Relaxed surfaces of LaIrP (I41md)

Miller indices refer to the conventional cell with roughly a = 4.2 Å, c = 14.3 Å. A slab's termination, or an adsorbate's site, needn't be the most stable one. Unless it was free, the lattice is the bulk crystal's, which may come from another functional.

A (112) slab (6 Ir, 6 La and 6 P atoms), relaxed in RPBE with the first 10 atoms held:
18
Lattice="5.9294 0 0 0 7.8057 0 0 0 22.0416" pbc="T T F"
P 4.434 1.691 6.705
P 0.013 5.594 6.705
La 1.495 2.735 7.068
La 2.952 6.638 7.068
Ir 0.023 0.026 7.466
Ir 4.424 3.929 7.466
P 1.482 0.574 9.313
P 2.965 4.476 9.313
La 4.447 1.626 9.745
La 0 5.529 9.745
Ir 1.529 2.772 10.26
Ir 2.918 6.674 10.26
P 0.271 3.413 12.202
P 4.176 7.316 12.202
La 1.359 0.467 12.482
La 3.088 4.37 12.482
Ir 4.61 1.762 12.644
Ir 5.767 5.665 12.644

A (112) slab with C added as an adsorbate (1 C, 6 Ir, 6 La and 6 P atoms), relaxed in RPBE with the first 10 atoms held:
19
Lattice="5.9294 0 0 0 7.8057 0 0 0 22.0416" pbc="T T F"
Ir 4.607 1.776 6.894
Ir 5.769 5.679 6.894
La 1.369 0.484 7.08
La 3.078 4.387 7.08
P 0.264 3.426 7.341
P 4.183 7.329 7.341
Ir 1.482 2.806 9.313
Ir 2.965 6.709 9.313
La 4.447 1.626 9.797
La 0 5.529 9.797
P 2.884 4.487 10.246
P 1.534 0.607 10.273
Ir 4.273 3.819 12.019
Ir 0.111 0.271 12.157
La 3.293 6.707 12.472
La 1.432 2.761 12.604
C 5.61 4.935 12.713
P 4.25 1.653 12.88
P 0.519 6.218 13.457

A (112) slab with C added as an adsorbate (1 C, 6 Ir, 6 La and 6 P atoms), relaxed in RPBE with the first 10 atoms held:
19
Lattice="5.9294 0 0 0 7.8057 0 0 0 22.0416" pbc="T T F"
Ir 4.607 1.776 6.894
Ir 5.769 5.679 6.894
La 1.369 0.484 7.08
La 3.078 4.387 7.08
P 0.264 3.426 7.341
P 4.183 7.329 7.341
Ir 1.482 2.806 9.313
Ir 2.965 6.709 9.313
La 4.447 1.626 9.797
La 0 5.529 9.797
P 1.552 0.619 10.289
P 2.967 4.486 10.306
Ir 5.901 0.009 11.979
Ir 4.489 4.052 12.215
La 1.613 2.657 12.505
La 2.852 6.672 12.524
C 5.534 5.981 12.57
P 4.383 1.662 12.781
P 0.051 4.885 13.867

A (112) slab with C added as an adsorbate (1 C, 6 Ir, 6 La and 6 P atoms), relaxed in RPBE with the first 10 atoms held:
19
Lattice="5.9294 0 0 0 7.8057 0 0 0 22.0416" pbc="T T F"
P 4.434 1.691 6.705
P 0.013 5.594 6.705
La 1.495 2.735 7.068
La 2.952 6.638 7.068
Ir 0.023 0.026 7.466
Ir 4.424 3.929 7.466
P 1.482 0.574 9.313
P 2.965 4.476 9.313
La 4.447 1.626 9.745
La 0 5.529 9.745
Ir 1.517 2.788 10.214
Ir 2.969 6.701 10.234
P 4.42 7.358 12.06
P 0.206 3.241 12.152
La 1.471 0.477 12.588
La 2.881 4.511 12.566
Ir 5.698 5.472 12.631
Ir 4.485 1.743 12.865
C 3.004 2.152 13.785

A (112) slab (6 Ir, 6 La and 6 P atoms), relaxed in RPBE with the first 10 atoms held:
18
Lattice="5.9294 0 0 0 7.8057 0 0 0 22.0416" pbc="T T F"
Ir 4.607 1.776 6.894
Ir 5.769 5.679 6.894
La 1.369 0.484 7.08
La 3.078 4.387 7.08
P 0.264 3.426 7.341
P 4.183 7.329 7.341
Ir 1.482 2.806 9.313
Ir 2.965 6.709 9.313
La 4.447 1.626 9.797
La 0 5.529 9.797
P 1.527 0.607 10.316
P 2.919 4.509 10.317
Ir 0.019 0.039 12.095
Ir 4.426 3.944 12.095
La 1.498 2.761 12.513
La 2.949 6.664 12.514
P 4.436 1.71 12.847
P 0.01 5.611 12.849
